Relaxed point defects in AgZn2GaS4 (I-42m)

Each is one defect in a periodic cell, named by the atoms that it adds and removes. Nearby atoms may have rearranged, and its site needn't be the most stable one. Unless it was free, the lattice is the bulk crystal's, which may come from another functional.

S in place of one Zn atom (Ag6Ga6S25Zn11, charge +1, atomic moments summing to 0.7 μB), loosely relaxed in r2SCAN+rVV10:
48
Lattice="2.7657 -8.2971 -5.2934 2.7657 8.2971 -5.2934 8.2971 -2.7657 5.2934" pbc="T T T"
Zn 8.245 -0.042 -7.985
Zn 5.556 -2.82 -7.936
S 6.906 -4.277 -6.73
S 9.743 -1.313 -6.712
S 6.78 1.182 -6.727
S 4.066 4.209 -6.718
S 4.277 -1.364 -6.607
Ag 8.199 2.688 -5.459
Ga 5.641 -5.514 -5.311
Ag 8.309 -2.804 -5.293
Ga 5.622 -0.052 -5.271
Ag 2.805 -2.849 -5.195
Ag 13.768 -2.632 -5.208
Ag 2.78 2.684 -5.185
S 4.546 -4.071 -3.985
S 9.734 1.344 -3.962
S 6.859 4.216 -3.97
S 4.201 6.758 -4.006
S 6.832 -6.846 -3.911
S 9.784 -4.271 -3.899
S 6.945 -1.26 -3.886
S 4.304 1.225 -3.903
S 12.156 -1.255 -3.835
S 2.242 -5.131 -3.043
Zn 5.596 2.731 -2.684
Zn 8.298 -5.563 -2.641
Zn 5.722 -2.697 -2.583
Zn 2.781 0.018 -2.6
Zn 8.357 0.041 -2.615
Zn 10.992 -2.914 -2.475
S 9.6 -7.025 -1.351
S 4.069 -1.521 -1.393
S 7.041 1.477 -1.353
S 7.065 -4.083 -1.317
S 9.592 -1.486 -1.33
S 1.502 1.499 -1.323
S 9.574 4.121 -1.31
Ga 8.182 -8.25 -0.083
Ga 2.825 -2.782 -0.01
Ga 8.313 -2.77 0.042
Ag 5.539 -0.019 -0.003
Ga 8.31 2.758 0.021
S 9.621 -4.048 1.398
S 7.025 -1.486 1.39
S 9.589 1.459 1.382
Zn 8.176 -5.408 2.584
Zn 5.529 -2.764 2.626
Zn 8.313 -0.023 2.667

S in place of one Ga atom (Ag6Ga5S25Zn12, charge +3), loosely relaxed in r2SCAN+rVV10:
48
Lattice="2.7657 -8.2971 -5.2934 2.7657 8.2971 -5.2934 8.2971 -2.7657 5.2934" pbc="T T T"
Zn 5.643 -2.832 -7.985
Zn 5.451 2.794 -7.953
Zn 8.378 -0.131 -7.942
S 4.22 4.24 -6.651
S 6.848 -4.288 -6.646
S 9.803 -1.331 -6.613
S 4.302 -1.226 -6.57
S 6.816 1.23 -6.628
Ag 2.798 -2.746 -5.352
Ga 5.543 -5.586 -5.287
Ag 8.314 -2.817 -5.262
S 5.517 -0.009 -5.264
Ag 2.752 2.757 -5.262
Ga 5.523 5.52 -5.294
S 6.712 -1.197 -4.064
S 4.203 -4.302 -3.959
S 4.294 1.2 -4.013
S 9.78 1.334 -3.989
S 6.852 4.252 -3.955
S 9.81 -4.25 -3.86
S 12.381 -1.313 -3.937
S 4.243 6.835 -3.937
S 6.781 -6.824 -3.842
Zn 10.999 -2.648 -2.679
Zn 11.048 2.764 -2.651
Zn 8.313 -5.55 -2.625
Zn 5.376 -2.867 -2.605
Zn 2.662 -0.149 -2.62
Zn 8.383 0.17 -2.602
Zn 5.657 2.841 -2.596
Zn 8.319 5.512 -2.625
S 9.612 -7.012 -1.361
S 6.999 -4.013 -1.427
S 4.055 -1.47 -1.36
S 9.516 -1.441 -1.385
S 1.538 1.467 -1.433
S 9.592 4.038 -1.364
S 6.983 1.464 -1.317
Ag 5.498 -5.514 -0.138
Ga 8.322 -8.298 0.007
Ga 8.238 -2.736 0.017
Ga 8.322 2.78 0.016
Ag 5.486 0.019 0.068
S 9.547 -4.083 1.307
S 6.99 -1.468 1.396
S 9.594 1.492 1.416
Zn 8.294 -0.016 2.652
Ag 8.328 -2.741 5.212

S in place of one Ga atom (Ag6Ga5S25Zn12, charge +1), loosely relaxed in r2SCAN+rVV10:
48
Lattice="2.7657 -8.2971 -5.2934 2.7657 8.2971 -5.2934 8.2971 -2.7657 5.2934" pbc="T T T"
Zn 5.572 -2.786 -7.96
S 6.822 -4.256 -6.657
S 4.227 -1.314 -6.683
S 9.776 -1.298 -6.664
S 6.852 1.339 -6.738
S 4.226 4.242 -6.659
Ga 5.534 -5.554 -5.298
Ag 8.288 -2.76 -5.277
Ag 2.76 2.752 -5.263
Ga 5.52 5.525 -5.296
S 5.545 0.013 -5.25
S 6.823 -6.819 -3.926
S 4.238 -4.269 -3.938
S 9.78 -4.259 -3.925
S 6.825 -1.329 -3.851
S 12.341 -1.301 -3.933
S 4.226 1.299 -3.86
S 9.785 1.285 -3.938
S 6.828 4.255 -3.94
S 4.246 6.823 -3.928
Zn 5.568 -8.323 -2.675
Zn 2.71 -5.506 -2.68
Zn 8.3 -5.544 -2.65
Zn 11.034 -2.752 -2.674
Zn 5.473 -2.829 -2.602
Zn 2.711 -0.06 -2.61
Zn 8.345 0.037 -2.62
Zn 5.589 2.81 -2.62
Zn 11.053 2.763 -2.647
S 9.584 -7.017 -1.376
S 7.022 -4.054 -1.383
S 4.049 -1.487 -1.362
S 9.587 -1.482 -1.367
S 1.484 1.485 -1.392
S 7.016 1.476 -1.367
S 9.584 4.052 -1.381
Ga 8.3 -8.304 -0.011
Ag 5.536 -5.535 -0.026
Ag 11.065 -5.538 -0.016
Ga 8.286 -2.762 0.001
Ag 5.532 -0.004 -0.002
Ga 8.313 2.771 -0.008
S 9.569 -4.064 1.356
S 7.01 -1.484 1.37
S 9.581 1.489 1.387
Zn 5.535 -2.768 2.642
Zn 8.285 -0.004 2.64
Ag 8.304 -2.763 5.268

S in place of one Ga atom (Ag6Ga5S25Zn12, charge +2, atomic moments summing to 0.7 μB), loosely relaxed in r2SCAN+rVV10:
48
Lattice="2.7657 -8.2971 -5.2934 2.7657 8.2971 -5.2934 8.2971 -2.7657 5.2934" pbc="T T T"
Zn 5.637 -2.783 -7.933
S 7.001 1.419 -6.916
S 6.866 -4.273 -6.653
S 9.766 -1.328 -6.657
S 4.219 4.195 -6.668
S 4.319 -1.198 -6.507
Ga 5.549 -5.559 -5.303
Ga 11.048 -0.019 -5.311
Ga 5.487 5.472 -5.281
Ag 8.288 -2.772 -5.24
Ag 2.763 2.747 -5.214
S 5.509 -0.002 -5.129
S 4.211 -4.251 -4.009
S 12.351 -1.302 -3.952
S 9.757 1.308 -3.987
S 6.839 4.217 -3.952
S 6.86 -6.812 -3.949
S 9.82 -4.227 -3.864
S 6.656 -1.262 -3.931
S 4.223 1.15 -3.869
S 4.239 6.818 -3.942
Zn 5.634 -8.369 -2.737
Zn 2.721 -5.507 -2.723
Zn 8.309 -5.546 -2.651
Zn 11.034 -2.659 -2.651
Zn 5.367 -2.9 -2.568
Zn 2.619 -0.168 -2.564
Zn 8.375 0.12 -2.606
Zn 11.046 2.728 -2.646
Zn 5.638 2.805 -2.599
Zn 8.297 5.5 -2.638
S 9.575 -7.019 -1.371
S 7.039 -3.996 -1.437
S 9.549 -1.436 -1.355
S 1.509 1.485 -1.411
S 9.592 4.03 -1.378
S 4.019 -1.518 -1.333
S 7.017 1.468 -1.326
Ag 5.546 -5.495 -0.134
Ag 11.042 -5.5 -0.075
Ga 8.253 -2.729 0.018
Ag 5.528 -0.038 -0.011
Ga 8.332 2.788 0.026
S 9.524 -4.09 1.33
S 6.994 -1.474 1.403
S 9.606 1.522 1.442
Zn 8.286 0.003 2.656
Ag 8.309 -2.753 5.229

Ag in place of one S atom (Ag7Ga6S23Zn12, charge +1), relaxed in r2SCAN+rVV10:
48
Lattice="2.7657 -8.2971 -5.2934 2.7657 8.2971 -5.2934 8.2971 -2.7657 5.2934" pbc="T T T"
Ag 5.557 0.017 -10.423
Zn 5.511 -2.788 -7.853
Ag 6.253 0.753 -7.66
S 6.845 -4.248 -6.64
S 9.851 -1.416 -6.622
S 4.359 -1.18 -6.607
S 4.109 4.312 -6.616
Ag 7.665 2.115 -5.747
Ga 5.528 -5.56 -5.34
Ag 8.264 -2.772 -5.21
Ga 5.735 0.195 -5.218
S 9.663 1.349 -4.068
S 6.889 4.118 -4.069
S 4.303 -4.183 -3.974
S 6.88 -6.773 -3.949
S 9.793 -4.227 -3.856
S 6.853 -1.251 -3.853
S 4.261 1.305 -3.875
S 12.317 -1.199 -3.837
S 4.333 6.786 -3.836
Zn 5.923 -8.449 -2.774
Zn 2.61 -5.108 -2.8
Zn 2.747 -0.021 -2.675
Zn 5.557 2.804 -2.654
Zn 10.946 2.8 -2.705
Zn 8.334 5.412 -2.708
Zn 8.287 -5.47 -2.58
Zn 5.585 -2.756 -2.602
Zn 8.354 0.037 -2.63
Zn 11.045 -2.774 -2.542
S 9.595 -7.013 -1.381
S 4.035 -1.487 -1.388
S 1.457 1.44 -1.365
S 7.043 1.519 -1.368
S 6.849 -4.19 -1.271
S 9.522 -1.513 -1.336
S 9.611 4.079 -1.296
Ag 5.557 -0.008 -0.053
Ga 8.276 -8.258 -0.031
Ag 11.085 -5.474 -0.049
Ga 2.803 -2.8 -0.021
Ga 8.205 -2.829 -0.01
Ga 8.297 2.778 0.048
Ag 11.014 -0.065 0.056
S 9.551 -4.069 1.352
S 6.985 -1.496 1.368
S 9.589 1.494 1.416
Zn 8.292 -0.027 2.633

Ag in place of one S atom (Ag7Ga6S23Zn12, charge +3), loosely relaxed in r2SCAN+rVV10:
48
Lattice="2.7657 -8.2971 -5.2934 2.7657 8.2971 -5.2934 8.2971 -2.7657 5.2934" pbc="T T T"
Zn 5.608 -2.894 -7.927
Ag 6.122 0.54 -7.873
S 4.408 -1.129 -6.74
S 4.153 4.251 -6.666
S 6.848 -4.305 -6.631
S 9.822 -1.421 -6.63
Ga 5.49 -5.546 -5.324
Ag 8.269 -2.835 -5.279
Ag 2.794 -2.697 -5.319
Ga 5.224 -0.277 -4.856
S 9.754 1.212 -3.962
S 6.773 4.191 -3.96
S 9.814 -4.236 -3.909
S 4.318 -4.143 -3.946
S 6.882 -1.306 -3.879
S 12.338 -1.244 -3.928
S 4.293 6.75 -3.948
S 6.714 -6.706 -3.781
S 4.177 1.343 -3.845
Zn 6.066 -8.704 -3.057
Zn 2.464 -5.008 -3.073
Zn 8.334 5.43 -2.684
Zn 8.355 -5.481 -2.618
Zn 10.945 -2.691 -2.643
Zn 2.679 0.001 -2.58
Zn 8.287 0.05 -2.571
Zn 5.596 2.734 -2.582
Zn 5.578 -2.745 -2.54
S 9.616 -6.979 -1.381
S 7.035 -4.051 -1.368
S 4.066 -1.444 -1.357
S 9.581 3.994 -1.388
S 9.556 -1.447 -1.339
S 6.978 1.44 -1.28
S 1.417 1.474 -1.34
Ga 8.283 -8.268 -0.106
Ga 2.809 -2.829 -0.109
Ag 11.023 5.467 -0.065
Ga 8.28 -2.739 0.017
Ag 11.003 0.012 0.019
Ga 8.313 2.747 0.022
Ag 5.687 -5.406 0.168
Ag 5.411 0.074 0.159
S 9.586 -4.04 1.357
S 6.975 -1.483 1.377
S 9.583 1.493 1.426
Zn 8.245 -5.52 2.569
Zn 8.277 -0.014 2.629

Ag in place of one S atom (Ag7Ga6S23Zn12, charge -1), relaxed in r2SCAN+rVV10:
48
Lattice="2.7657 -8.2971 -5.2934 2.7657 8.2971 -5.2934 8.2971 -2.7657 5.2934" pbc="T T T"
Zn 5.463 -2.719 -8.017
Ag 6.011 0.475 -7.062
S 9.738 -1.19 -6.823
S 4.283 4.155 -6.758
S 6.818 -4.112 -6.69
S 4.292 -1.227 -6.726
Ag 7.732 2.183 -5.868
Ga 5.553 -5.443 -5.372
Ag 8.286 -2.569 -5.342
Ag 2.902 2.698 -5.292
Ga 5.5 5.446 -5.307
Ag 13.758 -2.798 -5.229
Ga 6.157 0.576 -4.536
S 6.929 -6.726 -4.102
S 9.741 -4.197 -4.003
S 4.289 -4.127 -4.028
S 12.296 -1.202 -3.963
S 9.671 1.298 -4.021
S 6.851 4.123 -4.039
S 4.298 6.803 -3.959
S 4.124 1.277 -3.662
S 6.873 -1.44 -3.64
Zn 5.547 -7.993 -2.77
Zn 3.004 -5.529 -2.751
Zn 8.293 -5.464 -2.675
Zn 11.089 -2.809 -2.701
Zn 11.015 2.67 -2.692
Zn 8.231 5.494 -2.724
Zn 8.427 -0.082 -2.568
Zn 5.492 2.837 -2.601
Zn 5.541 -2.886 -2.491
Zn 2.65 -0.034 -2.518
S 9.582 -6.975 -1.427
S 4.006 -1.539 -1.352
S 7.05 1.483 -1.404
S 9.57 4.045 -1.413
S 9.644 -1.582 -1.294
S 1.398 1.528 -1.308
S 6.921 -4.264 -1.21
Ga 8.25 -8.262 -0.071
Ag 11.048 -5.428 -0.067
Ag 5.582 -0.072 -0.104
Ga 8.264 -2.85 0.008
Ga 8.285 2.773 -0.021
S 9.589 1.451 1.296
S 9.55 -4.09 1.416
S 7.009 -1.513 1.359
Zn 8.287 0.012 2.607

Ag in place of one S atom (Ag7Ga6S23Zn12, charge -3), loosely relaxed in r2SCAN+rVV10:
48
Lattice="2.7657 -8.2971 -5.2934 2.7657 8.2971 -5.2934 8.2971 -2.7657 5.2934" pbc="T T T"
Ag 5.447 0.248 -10.331
Zn 5.429 -2.736 -8.029
Ag 6.35 0.401 -7.561
S 9.745 -1.544 -7.029
S 6.804 -4.146 -6.736
S 4.326 -1.12 -6.744
S 4.325 4.094 -6.73
Ag 7.723 2.004 -5.712
Ga 5.553 -5.441 -5.359
Ag 8.254 -2.548 -5.342
Ga 5.488 5.373 -5.256
Ag 2.865 2.726 -5.244
Ga 5.954 0.295 -4.98
S 11.976 -0.95 -4.176
S 7.031 -6.644 -4.14
S 6.885 3.949 -4.128
S 4.284 -4.117 -4.035
S 9.814 -4.092 -3.98
S 4.181 6.708 -4.035
S 4.159 1.204 -3.73
S 9.571 1.461 -3.693
S 6.863 -1.416 -3.627
Zn 2.831 -5.641 -2.944
Zn 11.185 -2.603 -2.767
Zn 8.302 5.237 -2.759
Zn 8.387 -5.371 -2.694
Zn 5.489 2.77 -2.645
Zn 5.565 -2.912 -2.489
Zn 2.697 -0.073 -2.516
Zn 8.344 -0.025 -2.47
Zn 11.061 2.683 -2.486
Zn 6.133 -7.62 -2.243
S 9.559 -6.916 -1.424
S 4.013 -1.593 -1.309
S 9.633 -1.555 -1.276
S 1.435 1.516 -1.33
S 6.956 1.5 -1.289
S 6.98 -4.238 -1.198
S 9.647 4.085 -1.245
Ga 7.706 -7.986 -0.297
Ag 11.1 -5.396 -0.165
Ga 8.332 -2.878 0.028
Ag 5.573 -0.181 0.001
Ga 8.276 2.798 0.021
S 9.518 1.413 1.338
S 7.046 -1.607 1.404
S 9.59 -4.144 1.455
Zn 8.206 -0.002 2.684

Ag in place of one S atom (Ag7Ga6S23Zn12, charge +2, atomic moments summing to 0.6 μB), loosely relaxed in r2SCAN+rVV10:
48
Lattice="2.7657 -8.2971 -5.2934 2.7657 8.2971 -5.2934 8.2971 -2.7657 5.2934" pbc="T T T"
Ag 5.53 -0.016 -10.474
Zn 5.542 -2.828 -7.894
Ag 6.36 0.848 -7.521
S 4.345 -1.194 -6.661
S 6.834 -4.273 -6.639
S 9.858 -1.441 -6.613
S 4.093 4.304 -6.628
Ag 7.964 2.409 -5.606
Ga 5.505 -5.572 -5.351
Ag 2.794 -2.738 -5.34
Ag 8.25 -2.81 -5.229
Ga 5.546 0.017 -5.143
S 4.319 -4.182 -3.956
S 9.698 1.292 -4.034
S 6.823 4.14 -4.038
S 6.825 -6.747 -3.89
S 9.819 -4.219 -3.88
S 6.858 -1.271 -3.868
S 4.235 1.316 -3.875
S 4.299 6.794 -3.857
S 12.357 -1.223 -3.847
Zn 5.998 -8.57 -2.876
Zn 2.512 -5.02 -2.928
Zn 2.717 -0.016 -2.665
Zn 8.325 5.399 -2.718
Zn 8.341 -5.46 -2.602
Zn 5.58 -2.735 -2.573
Zn 11.016 -2.737 -2.568
Zn 8.317 0.047 -2.61
Zn 5.565 2.774 -2.613
S 9.597 -7.019 -1.388
S 4.025 -1.475 -1.378
S 1.437 1.433 -1.362
S 6.92 -4.139 -1.311
S 9.526 -1.492 -1.346
S 7.019 1.491 -1.329
S 9.605 4.057 -1.331
Ga 8.299 -8.293 -0.032
Ga 2.763 -2.788 -0.039
Ga 8.231 -2.801 0
Ag 11.003 -0.054 0.031
Ag 5.498 0.023 0.002
Ga 8.316 2.771 0.035
S 9.567 -4.066 1.336
S 6.973 -1.503 1.366
S 9.586 1.483 1.417
Zn 8.189 -5.497 2.574
Zn 8.282 -0.04 2.627

Ag in place of one S atom (Ag7Ga6S23Zn12, charge -2, atomic moments summing to 0.6 μB), relaxed in r2SCAN+rVV10:
48
Lattice="2.7657 -8.2971 -5.2934 2.7657 8.2971 -5.2934 8.2971 -2.7657 5.2934" pbc="T T T"
Ag 5.479 -0.014 -10.463
Zn 5.485 -2.73 -8.016
Ag 5.954 0.507 -7.088
S 9.803 -1.29 -6.84
S 6.819 -4.134 -6.683
S 4.29 -1.253 -6.738
S 4.207 4.242 -6.715
Ag 7.807 2.139 -6.046
Ga 5.54 -5.451 -5.356
Ag 8.282 -2.56 -5.344
Ag 2.905 2.684 -5.287
Ga 5.49 5.464 -5.282
Ga 6.211 0.682 -4.583
S 6.923 -6.757 -4.127
S 9.742 -4.199 -3.997
S 4.267 -4.136 -4.018
S 12.287 -1.166 -3.958
S 9.679 1.299 -4.02
S 6.859 4.122 -4.044
S 4.316 6.816 -3.92
S 6.857 -1.408 -3.675
S 4.116 1.264 -3.662
Zn 8.264 -5.478 -2.707
Zn 11.118 -2.793 -2.708
Zn 10.981 2.687 -2.684
Zn 8.273 5.442 -2.729
Zn 5.603 -7.978 -2.596
Zn 2.944 -5.469 -2.634
Zn 8.426 -0.084 -2.596
Zn 5.494 2.827 -2.618
Zn 5.546 -2.873 -2.531
Zn 2.646 -0.034 -2.517
S 9.554 -6.974 -1.44
S 4.003 -1.548 -1.356
S 7.062 1.484 -1.403
S 9.586 4.055 -1.366
S 9.646 -1.58 -1.31
S 1.384 1.528 -1.307
S 6.912 -4.26 -1.23
Ga 8.224 -8.297 -0.091
Ag 11.034 -5.446 -0.076
Ag 5.592 -0.088 -0.111
Ga 8.276 -2.859 -0.013
Ga 8.286 2.769 -0.008
S 7.023 -1.531 1.348
S 9.584 1.439 1.308
S 9.546 -4.094 1.416
Zn 8.267 0.01 2.614

Ag in place of one S atom (Ag7Ga6S23Zn12, charge -4, atomic moments summing to 0.6 μB), relaxed in r2SCAN+rVV10:
48
Lattice="2.7657 -8.2971 -5.2934 2.7657 8.2971 -5.2934 8.2971 -2.7657 5.2934" pbc="T T T"
Zn 5.425 -2.767 -7.988
Ag 6.493 0.357 -7.814
S 9.745 -1.622 -7.127
S 6.831 -4.149 -6.718
S 4.331 -1.137 -6.703
S 4.277 4.153 -6.721
Ag 7.439 2.109 -5.976
Ga 10.454 0.321 -5.52
Ga 5.581 -5.426 -5.309
Ag 8.309 -2.479 -5.336
Ag 2.904 2.704 -5.215
Ga 5.481 5.385 -5.232
Ag 13.638 -2.415 -5.13
Ga 5.943 0.2 -5.144
S 6.861 3.89 -4.179
S 7.058 -6.638 -4.098
S 11.967 -0.894 -4.095
S 4.048 6.69 -4.113
S 4.296 -4.089 -4.022
S 9.827 -4.085 -3.957
S 4.185 1.161 -3.736
S 9.468 1.561 -3.69
S 6.872 -1.423 -3.615
Zn 2.885 -5.615 -2.773
Zn 8.301 5.164 -2.799
Zn 8.436 -5.391 -2.653
Zn 11.207 -2.596 -2.743
Zn 5.483 2.738 -2.654
Zn 5.604 -2.939 -2.464
Zn 2.725 -0.079 -2.501
Zn 8.323 0.01 -2.483
Zn 11.019 2.695 -2.503
Zn 6.222 -7.626 -2.132
S 9.618 -6.941 -1.416
S 4.03 -1.606 -1.285
S 9.637 -1.523 -1.284
S 1.476 1.525 -1.307
S 6.937 1.506 -1.25
S 7.001 -4.279 -1.169
S 9.635 4.091 -1.229
Ag 11.086 -5.393 -0.141
Ga 8.352 -2.873 0.015
Ag 5.567 -0.19 0.043
Ga 8.278 2.799 0.041
S 9.526 1.401 1.342
S 7.06 -1.628 1.412
S 9.592 -4.127 1.476
Zn 8.226 -0.028 2.687

Ag in place of one Zn atom (Ag7Ga6S24Zn11, charge -1), relaxed in r2SCAN+rVV10:
48
Lattice="2.7657 -8.2971 -5.2934 2.7657 8.2971 -5.2934 8.2971 -2.7657 5.2934" pbc="T T T"
Zn 5.532 -2.754 -7.952
Zn 8.279 0.011 -7.918
S 6.862 -4.247 -6.731
S 4.253 -1.278 -6.678
S 9.756 -1.297 -6.705
S 6.908 1.224 -6.567
S 4.141 4.328 -6.574
Ga 5.571 -5.475 -5.313
Ag 8.297 -2.77 -5.307
Ga 11.031 -0.059 -5.287
Ga 5.579 -0.031 -5.295
Ag 8.327 2.774 -5.253
Ga 5.488 5.562 -5.301
Ag 2.76 2.74 -5.247
S 4.348 -4.14 -4.019
S 12.252 -1.411 -4.01
S 6.801 -6.815 -3.929
S 9.735 -4.289 -3.914
S 6.853 -1.294 -3.888
S 4.277 1.254 -3.923
S 9.813 1.279 -3.899
S 6.807 4.275 -3.949
S 4.239 6.85 -3.908
Ag 2.752 -5.527 -2.68
Zn 5.56 -2.774 -2.653
Zn 11.031 -2.791 -2.668
Zn 8.33 0.004 -2.651
Zn 5.566 2.76 -2.693
Zn 8.276 5.535 -2.658
Zn 8.278 -5.578 -2.631
Zn 2.783 -0.005 -2.647
Zn 11.051 2.788 -2.603
S 7.029 -4.059 -1.358
S 4.057 -1.489 -1.377
S 9.589 -1.487 -1.359
S 1.518 1.505 -1.385
S 7.018 1.469 -1.385
S 9.535 4.063 -1.377
S 9.559 -7.042 -1.347
Ag 0.032 0 -0.058
Ag 11.031 -5.513 -0.022
Ga 8.307 -2.767 0.006
Ag 5.525 0.002 -0.004
Ga 8.278 2.765 -0.001
S 9.572 -4.043 1.392
S 7.017 -1.483 1.376
S 9.552 1.489 1.389
Zn 8.287 -0.001 2.674

Ag in place of one Ga atom (Ag7Ga5S24Zn12, charge -2), loosely relaxed in r2SCAN+rVV10:
48
Lattice="2.7657 -8.2971 -5.2934 2.7657 8.2971 -5.2934 8.2971 -2.7657 5.2934" pbc="T T T"
Zn 5.453 -2.767 -7.992
S 4.143 -1.367 -6.837
S 6.911 1.363 -6.832
S 6.78 -4.163 -6.656
S 9.773 -1.263 -6.73
S 4.267 4.227 -6.689
Ga 5.519 -5.455 -5.297
Ag 8.271 -2.669 -5.311
Ag 5.541 -0.027 -5.301
Ga 11.031 0.001 -5.315
Ag 2.874 2.737 -5.264
Ag 8.24 2.709 -5.274
Ga 5.541 5.498 -5.295
Ag 13.788 -2.795 -5.231
S 6.862 -6.784 -4.017
S 9.727 -4.251 -4.001
S 4.258 -4.158 -3.942
S 12.309 -1.25 -3.932
S 9.774 1.265 -3.899
S 6.798 4.223 -3.886
S 4.263 6.779 -3.94
S 6.925 -1.361 -3.741
S 4.164 1.331 -3.734
Zn 5.531 -8.232 -2.729
Zn 2.835 -5.531 -2.698
Zn 8.294 -5.522 -2.675
Zn 11.045 -2.818 -2.696
Zn 8.293 5.516 -2.655
Zn 5.616 -2.777 -2.605
Zn 8.343 -0.079 -2.58
Zn 2.754 0.054 -2.553
Zn 11.065 2.741 -2.637
Zn 5.447 2.768 -2.592
S 9.555 -7.015 -1.39
S 4.051 -1.519 -1.354
S 7.031 1.485 -1.402
S 9.576 4.036 -1.364
S 7.047 -4.119 -1.297
S 9.663 -1.522 -1.306
S 1.41 1.515 -1.287
Ag 11.034 -5.484 -0.05
Ag 5.579 -0.032 -0.05
Ga 8.347 -2.799 0.016
Ga 8.27 2.739 -0.005
S 9.555 1.419 1.308
S 9.598 -4.052 1.443
S 7.03 -1.508 1.372
Zn 8.288 0.002 2.651

Ag in place of one Ga atom (Ag7Ga5S24Zn12, charge -1, atomic moments summing to 0.8 μB), loosely relaxed in r2SCAN+rVV10:
48
Lattice="2.7657 -8.2971 -5.2934 2.7657 8.2971 -5.2934 8.2971 -2.7657 5.2934" pbc="T T T"
Zn 5.461 -2.753 -7.994
S 4.133 -1.359 -6.826
S 6.912 1.343 -6.824
S 6.792 -4.177 -6.676
S 9.762 -1.27 -6.714
S 4.253 4.201 -6.678
Ga 5.526 -5.467 -5.304
Ag 8.225 -2.652 -5.273
Ag 5.523 -0.023 -5.27
Ag 8.266 2.717 -5.307
Ga 5.519 5.484 -5.284
Ag 13.799 -2.779 -5.244
Ag 2.881 2.691 -5.211
S 6.867 -6.783 -4.019
S 9.716 -4.236 -4.017
S 4.259 -4.171 -3.943
S 12.311 -1.256 -3.935
S 9.778 1.28 -3.916
S 6.815 4.217 -3.905
S 4.258 6.79 -3.937
S 6.883 -1.308 -3.725
S 4.196 1.282 -3.703
Zn 5.549 -8.234 -2.739
Zn 2.827 -5.54 -2.698
Zn 8.299 -5.525 -2.681
Zn 11.039 -2.812 -2.714
Zn 8.289 5.519 -2.653
Zn 5.567 -2.781 -2.584
Zn 8.366 -0.026 -2.577
Zn 11.071 2.739 -2.638
Zn 5.506 2.779 -2.59
Zn 2.72 0.003 -2.539
S 9.559 -7.013 -1.399
S 7.037 1.481 -1.38
S 9.589 4.045 -1.376
S 7.048 -4.091 -1.334
S 4.034 -1.522 -1.336
S 9.657 -1.511 -1.326
S 1.425 1.516 -1.315
Ga 8.273 -8.294 -0.028
Ag 11.043 -5.501 -0.041
Ga 8.336 -2.788 0.011
Ag 5.574 -0.041 -0.038
Ga 8.292 2.76 -0.017
S 9.571 1.424 1.307
S 9.591 -4.062 1.417
S 7.026 -1.508 1.373
Zn 8.282 0.003 2.641

Zn in place of one S atom (Ag6Ga6S23Zn13, charge +4), relaxed in r2SCAN+rVV10:
48
Lattice="2.7657 -8.2971 -5.2934 2.7657 8.2971 -5.2934 8.2971 -2.7657 5.2934" pbc="T T T"
Zn 5.409 -0.206 -8.9
Zn 5.585 -3.04 -7.823
S 4.429 -1.131 -6.828
S 6.908 -4.343 -6.567
S 9.884 -1.448 -6.565
S 4.145 4.293 -6.628
Ag 2.876 -2.618 -5.292
Ga 5.57 -5.531 -5.196
Ag 8.282 -2.812 -5.235
Ga 5.262 -0.275 -4.918
S 6.727 4.199 -3.967
S 9.817 -4.215 -3.872
S 4.361 -4.09 -3.92
S 6.887 -1.294 -3.878
S 9.798 1.195 -3.945
S 4.197 1.32 -3.883
S 12.359 -1.182 -3.77
S 4.369 6.718 -3.754
S 6.81 -6.703 -3.72
Zn 2.564 -4.958 -2.962
Zn 6.098 -8.621 -2.902
Zn 8.277 5.419 -2.727
Zn 2.734 0.003 -2.584
Zn 8.284 0.066 -2.575
Zn 5.588 2.698 -2.592
Zn 8.39 -5.446 -2.535
Zn 5.612 -2.699 -2.495
Zn 10.864 -2.695 -2.536
S 9.482 3.898 -1.421
S 9.672 -6.947 -1.312
S 7.049 -4.023 -1.312
S 4.079 -1.412 -1.319
S 9.531 -1.4 -1.291
S 6.963 1.419 -1.271
S 1.547 1.568 -1.338
Ga 8.317 -8.255 -0.102
Ga 2.794 -2.782 -0.107
Ag 11.045 0.006 0.03
Ga 8.293 -2.716 0.062
Ga 8.244 2.71 0.077
Ag 5.446 0.043 0.203
Ag 5.753 -5.346 0.283
S 9.608 -4.028 1.383
S 9.598 1.478 1.408
S 7.002 -1.48 1.451
Zn 8.277 -5.531 2.564
Zn 8.294 0.04 2.657
Ag 7.982 -2.531 4.475

Zn in place of one S atom (Ag6Ga6S23Zn13, charge -2), relaxed in r2SCAN+rVV10:
48
Lattice="2.7657 -8.2971 -5.2934 2.7657 8.2971 -5.2934 8.2971 -2.7657 5.2934" pbc="T T T"
Ag 5.497 0.058 -10.454
Zn 5.516 -2.648 -7.946
Zn 6.286 0.974 -7.218
S 9.814 -1.467 -6.937
S 6.81 -4.116 -6.657
S 4.473 -1.006 -6.699
S 4.172 4.241 -6.684
Ag 8.246 1.382 -5.745
Ga 10.77 0.058 -5.501
Ga 5.516 -5.444 -5.334
Ag 8.293 -2.562 -5.278
Ga 5.512 5.417 -5.274
Ag 2.821 2.731 -5.215
Ga 5.87 0.405 -4.909
S 6.925 -6.74 -4.127
S 12.114 -1.156 -4.143
S 6.864 4.017 -4.096
S 4.212 -4.126 -4.023
S 4.307 6.813 -3.966
S 9.779 -4.165 -3.918
S 9.733 1.309 -3.791
S 6.807 -1.369 -3.666
S 4.129 1.291 -3.652
Zn 2.611 -5.453 -2.867
Zn 8.307 5.316 -2.805
Zn 5.674 -8.169 -2.69
Zn 8.248 -5.456 -2.695
Zn 11.158 -2.693 -2.682
Zn 5.5 2.847 -2.6
Zn 11.046 2.81 -2.604
Zn 5.524 -2.9 -2.522
Zn 2.66 -0.044 -2.523
Zn 8.33 -0.047 -2.523
S 9.513 -6.943 -1.408
S 3.997 -1.557 -1.339
S 9.624 -1.542 -1.296
S 1.4 1.535 -1.332
S 7.015 1.518 -1.335
S 9.597 4.078 -1.317
S 6.909 -4.248 -1.214
Ag 11.181 -5.361 -0.247
Ag 5.581 -0.118 -0.066
Ga 8.287 -2.871 -0.025
Ga 8.284 2.799 0.035
S 9.609 -4.111 1.366
S 7.045 -1.556 1.356
S 9.568 1.51 1.404
Zn 8.223 0.028 2.655
